Relaxed structures: P63/mmc Zr(0001) on R-3m Sb2Te3(0001)

7 cells of Zr(0001) on 4 of Sb2Te3(0001), with [1-540] along [1-210]; the film is strained by +0.0% and +0.0% in the plane and +0.1% along its normal. The learned potential PET-MAD placed the film on the substrate, for up to three pairs of terminations. DFT then relaxed up to 6 Å on each side of the interface, with the rest of the substrate held and the rest of the film rigid, and the same atoms of each slab alone.

The interface (Sb24Te36Zr35), relaxed in r2SCAN+rVV10:
95
Lattice="8.5641 0 0 -4.2821 7.4168 0 0 0 56" pbc="T T F"
Te 0.005 0 7.601
Te 4.287 0 7.601
Te -2.136 3.709 7.601
Te 2.146 3.709 7.601
Sb 2.145 1.239 9.293
Sb 6.427 1.239 9.293
Sb 0.004 4.948 9.293
Sb 4.286 4.948 9.293
Te 0.002 2.474 11.265
Te 4.284 2.474 11.265
Te -2.139 6.183 11.265
Te 2.143 6.183 11.265
Sb 0 0 13.232
Sb 4.282 0 13.232
Sb -2.141 3.708 13.232
Sb 2.141 3.708 13.232
Te 2.141 1.236 14.934
Te 6.423 1.236 14.934
Te 0 4.944 14.934
Te 4.282 4.944 14.934
Te 0 2.472 17.962
Te 4.282 2.472 17.962
Te -2.141 6.181 17.962
Te 2.141 6.181 17.962
Sb 0 0 19.664
Sb 4.282 0 19.664
Sb -2.141 3.708 19.664
Sb 2.141 3.708 19.664
Te 2.141 1.236 21.637
Te 6.423 1.236 21.637
Te 0 4.944 21.637
Te 4.282 4.944 21.637
Sb 0 2.472 23.611
Sb 4.282 2.472 23.611
Sb -2.141 6.181 23.611
Sb 2.141 6.181 23.611
Te 0 0 25.312
Te 4.282 0 25.312
Te -2.141 3.708 25.312
Te 2.141 3.708 25.312
Te 2.141 1.236 28.341
Te 6.423 1.236 28.341
Te 0 4.944 28.341
Te 4.282 4.944 28.341
Sb 0 2.472 30.042
Sb 4.282 2.472 30.042
Sb -2.141 6.181 30.042
Sb 2.141 6.181 30.042
Te 2.135 3.612 32.033
Te 4.383 0.057 32.055
Te 6.373 3.782 32.06
Te 4.262 7.388 32.121
Sb 2.176 1.118 33.94
Sb 6.414 1.313 33.876
Sb 4.139 4.886 33.88
Sb -0.014 5.015 34.182
Te 4.201 2.445 35.896
Te 0.386 2.607 35.929
Te -2.336 5.665 36.007
Te 1.785 6.552 36.033
Zr -0.045 4.935 38.073
Zr 2.362 2.823 38.224
Zr 4.826 0.712 38.275
Zr 5.482 3.835 38.251
Zr -0.759 1.672 38.38
Zr 3.154 5.942 38.436
Zr -2.507 7.188 38.401
Zr 0.603 3.2 40.726
Zr -1.853 5.26 40.724
Zr 1.161 6.338 40.735
Zr 3.056 1.094 40.848
Zr 3.679 4.17 40.829
Zr 8.551 0.009 40.906
Zr 6.071 2.105 40.861
Zr 4.883 0.712 43.397
Zr -0.622 1.772 43.397
Zr 2.436 2.831 43.397
Zr 5.495 3.891 43.397
Zr -0.011 4.95 43.397
Zr 3.048 6.01 43.397
Zr -2.457 7.069 43.397
Zr 8.552 0.006 46.003
Zr 3.047 1.066 46.003
Zr 6.105 2.125 46.003
Zr 0.6 3.185 46.003
Zr 3.659 4.244 46.003
Zr -1.847 5.304 46.003
Zr 1.212 6.363 46.003
Zr 4.877 0.708 48.431
Zr -0.628 1.767 48.431
Zr 2.431 2.827 48.431
Zr 5.489 3.886 48.431
Zr -0.016 4.946 48.431
Zr 3.042 6.005 48.431
Zr -2.463 7.065 48.431

The strained slab of P63/mmc Zr(0001) alone (Zr35), relaxed in r2SCAN+rVV10:
35
Lattice="8.5641 0 0 -4.2821 7.4168 0 0 0 24" pbc="T T F"
Zr 4.811 0.696 6.959
Zr -0.695 1.756 6.959
Zr 2.364 2.815 6.959
Zr 5.423 3.875 6.959
Zr -0.083 4.935 6.959
Zr 2.975 5.994 6.959
Zr -2.53 7.054 6.958
Zr 8.545 0.015 9.37
Zr 3.039 1.074 9.37
Zr 6.098 2.134 9.37
Zr 0.592 3.193 9.37
Zr 3.65 4.253 9.37
Zr -1.855 5.313 9.37
Zr 1.204 6.372 9.37
Zr 4.869 0.702 12
Zr -0.637 1.762 12
Zr 2.422 2.821 12
Zr 5.481 3.881 12
Zr -0.025 4.94 12
Zr 3.034 6 12
Zr -2.472 7.059 12
Zr 3.032 1.056 14.606
Zr 6.091 2.115 14.606
Zr 0.586 3.175 14.606
Zr 3.644 4.234 14.606
Zr -1.861 5.294 14.606
Zr 1.197 6.353 14.606
Zr 4.256 7.413 14.606
Zr 4.863 0.698 17.034
Zr -0.642 1.757 17.034
Zr 2.416 2.817 17.034
Zr 5.475 3.876 17.034
Zr -0.031 4.936 17.034
Zr 3.028 5.995 17.034
Zr -2.478 7.055 17.034
